Relaxed structures from a DFT study of C at the Σ3 (111)[1-10] symmetric tilt grain boundary in bcc Nb

They can include metastable forms and reference structures, such as a clean host or a free molecule. Learned potentials proposed many of the starting structures, and made any amorphous part.

A slab (CNb111, net moment 1.5 μB), relaxed in r2SCAN with the first 20 atoms held:
112
Lattice="9.3435 0 0 4.6718 8.0917 0 0 0 38.14" pbc="T T F"
Nb 2.343 2.419 16.703
Nb 7.015 2.419 16.703
Nb 4.679 6.465 16.703
Nb 9.351 6.465 16.703
Nb 4.68 3.811 17.383
Nb 9.351 3.811 17.383
Nb 7.015 7.857 17.383
Nb 11.687 7.857 17.383
Nb 4.667 1.353 18.606
Nb 9.339 1.353 18.606
Nb 7.003 5.399 18.606
Nb 11.675 5.399 18.606
Nb 2.32 0.246 19.841
Nb 6.992 0.246 19.841
Nb 4.656 4.292 19.841
Nb 9.328 4.292 19.841
Nb 2.317 2.951 20.477
Nb 6.989 2.951 20.477
Nb 4.653 6.997 20.477
Nb 9.325 6.997 20.477
Nb 4.679 3.744 6.475
Nb 9.351 3.744 6.475
Nb 7.015 7.79 6.476
Nb 11.687 7.79 6.475
Nb 4.679 1.042 7.171
Nb 9.351 1.043 7.171
Nb 7.015 5.088 7.171
Nb 11.687 5.088 7.171
Nb 2.343 2.391 7.978
Nb 7.015 2.391 7.978
Nb 4.679 6.436 7.978
Nb 9.351 6.437 7.978
Nb 4.679 3.739 9.054
Nb 9.351 3.739 9.054
Nb 7.015 7.785 9.054
Nb 11.687 7.785 9.055
Nb 4.679 1.04 9.945
Nb 9.351 1.04 9.945
Nb 7.015 5.086 9.945
Nb 11.687 5.086 9.945
Nb 2.343 2.391 10.909
Nb 7.015 2.391 10.909
Nb 4.679 6.437 10.909
Nb 9.351 6.437 10.909
Nb 4.679 3.741 11.861
Nb 9.351 3.741 11.861
Nb 7.015 7.787 11.862
Nb 11.687 7.787 11.861
Nb 4.679 1.054 12.786
Nb 9.35 1.054 12.785
Nb 7.015 5.1 12.785
Nb 11.687 5.101 12.786
Nb 2.343 2.405 13.772
Nb 7.015 2.406 13.772
Nb 4.679 6.451 13.773
Nb 9.351 6.452 13.773
Nb 4.68 3.752 14.692
Nb 9.352 3.752 14.692
Nb 7.016 7.798 14.693
Nb 11.688 7.798 14.692
Nb 4.679 1.079 15.703
Nb 9.352 1.079 15.702
Nb 7.015 5.124 15.703
Nb 11.687 5.124 15.703
Nb 4.655 1.609 21.504
Nb 9.322 1.606 21.513
Nb 6.991 5.653 21.512
Nb 11.662 5.654 21.504
Nb 2.32 0.268 22.517
Nb 6.985 0.273 22.522
Nb 4.653 4.318 22.515
Nb 9.324 4.321 22.517
Nb 2.312 2.954 23.414
Nb 6.983 2.961 23.411
Nb 4.651 6.997 23.409
Nb 9.332 7.008 23.412
Nb 4.659 1.598 24.402
Nb 9.306 1.588 24.393
Nb 6.999 5.648 24.39
Nb 11.665 5.651 24.401
Nb 4.657 4.298 25.342
Nb 2.315 0.248 25.351
Nb 6.99 0.253 25.377
Nb 9.322 4.298 25.353
Nb 2.309 2.941 26.22
Nb 6.957 2.962 26.302
Nb 4.652 6.956 26.298
Nb 9.351 7.007 26.307
Nb 9.307 1.586 27.202
Nb 7.013 5.655 27.229
Nb 4.623 1.629 27.267
Nb 11.677 5.599 27.265
Nb 2.322 0.222 28.19
Nb 6.986 0.241 28.222
Nb 9.31 4.302 28.189
Nb 4.624 4.273 28.303
Nb 2.134 2.833 29.095
Nb 6.992 3.002 29.113
Nb 4.709 6.955 29.112
Nb 9.349 6.998 29.098
Nb 9.215 1.524 30.114
Nb 4.668 1.7 30.172
Nb 11.766 5.594 30.173
Nb 7.106 5.704 30.179
C 3.595 3.675 30.263
Nb 7.014 0.254 30.986
Nb 2.342 0.35 30.963
Nb 9.432 4.251 30.963
Nb 5.002 4.488 31.414
Nb 9.359 7.007 31.645
Nb 7.237 3.003 31.712
Nb 4.828 7.164 31.714

A slab (Nb111, net moment 1.5 μB), relaxed in r2SCAN with the first 20 atoms held:
111
Lattice="9.3435 0 0 4.6718 8.0917 0 0 0 38.14" pbc="T T F"
Nb 2.343 2.419 16.703
Nb 7.015 2.419 16.703
Nb 4.679 6.465 16.703
Nb 9.351 6.465 16.703
Nb 4.679 3.811 17.383
Nb 9.351 3.811 17.383
Nb 7.015 7.857 17.383
Nb 11.687 7.857 17.383
Nb 4.667 1.353 18.606
Nb 9.339 1.353 18.606
Nb 7.003 5.399 18.606
Nb 11.675 5.399 18.606
Nb 2.32 0.246 19.841
Nb 6.992 0.246 19.841
Nb 4.656 4.292 19.841
Nb 9.328 4.292 19.841
Nb 2.317 2.951 20.477
Nb 6.989 2.951 20.477
Nb 4.653 6.997 20.477
Nb 9.325 6.997 20.477
Nb 4.681 3.744 6.475
Nb 9.352 3.745 6.475
Nb 7.014 7.79 6.475
Nb 11.686 7.79 6.475
Nb 4.679 1.043 7.17
Nb 9.351 1.043 7.17
Nb 7.015 5.089 7.17
Nb 11.687 5.088 7.17
Nb 2.344 2.391 7.978
Nb 7.016 2.391 7.978
Nb 4.68 6.436 7.978
Nb 9.351 6.437 7.978
Nb 4.68 3.739 9.054
Nb 9.352 3.739 9.054
Nb 7.015 7.785 9.054
Nb 11.687 7.785 9.054
Nb 4.68 1.04 9.944
Nb 9.351 1.04 9.944
Nb 7.016 5.086 9.944
Nb 11.688 5.086 9.944
Nb 2.344 2.391 10.908
Nb 7.016 2.391 10.908
Nb 4.679 6.437 10.908
Nb 9.351 6.437 10.908
Nb 4.679 3.741 11.861
Nb 9.351 3.741 11.861
Nb 7.015 7.787 11.861
Nb 11.687 7.787 11.86
Nb 4.68 1.054 12.785
Nb 9.351 1.054 12.785
Nb 7.015 5.1 12.785
Nb 11.687 5.101 12.785
Nb 2.344 2.406 13.771
Nb 7.015 2.406 13.772
Nb 4.68 6.452 13.772
Nb 9.351 6.452 13.772
Nb 4.68 3.752 14.691
Nb 9.352 3.752 14.691
Nb 7.016 7.799 14.691
Nb 11.688 7.798 14.692
Nb 4.679 1.079 15.702
Nb 9.352 1.079 15.702
Nb 7.016 5.124 15.702
Nb 11.687 5.123 15.702
Nb 4.654 1.609 21.505
Nb 9.326 1.609 21.505
Nb 6.99 5.653 21.513
Nb 11.662 5.653 21.505
Nb 2.317 0.275 22.513
Nb 6.989 0.275 22.521
Nb 4.652 4.319 22.515
Nb 9.326 4.319 22.515
Nb 2.317 2.959 23.417
Nb 6.989 2.964 23.411
Nb 4.656 7.004 23.41
Nb 9.322 7.004 23.41
Nb 4.655 1.598 24.401
Nb 9.323 1.598 24.401
Nb 6.989 5.645 24.399
Nb 11.661 5.649 24.4
Nb 2.317 0.255 25.357
Nb 6.989 0.253 25.354
Nb 4.652 4.297 25.358
Nb 9.325 4.297 25.358
Nb 2.317 2.947 26.275
Nb 6.989 2.939 26.295
Nb 4.646 6.998 26.295
Nb 9.332 6.998 26.295
Nb 4.62 1.617 27.242
Nb 9.358 1.617 27.242
Nb 6.989 5.644 27.236
Nb 11.661 5.605 27.239
Nb 6.989 0.245 28.172
Nb 2.318 0.27 28.214
Nb 4.633 4.278 28.212
Nb 9.346 4.278 28.212
Nb 6.989 2.979 29.08
Nb 4.685 6.968 29.079
Nb 9.294 6.968 29.079
Nb 2.318 2.942 29.257
Nb 4.733 1.544 30.102
Nb 9.246 1.544 30.102
Nb 6.989 5.638 30.145
Nb 11.661 5.731 30.103
Nb 6.99 0.244 30.976
Nb 2.318 0.336 30.958
Nb 4.572 4.24 30.958
Nb 9.408 4.24 30.958
Nb 6.99 3.084 31.643
Nb 4.775 6.916 31.642
Nb 9.204 6.916 31.642
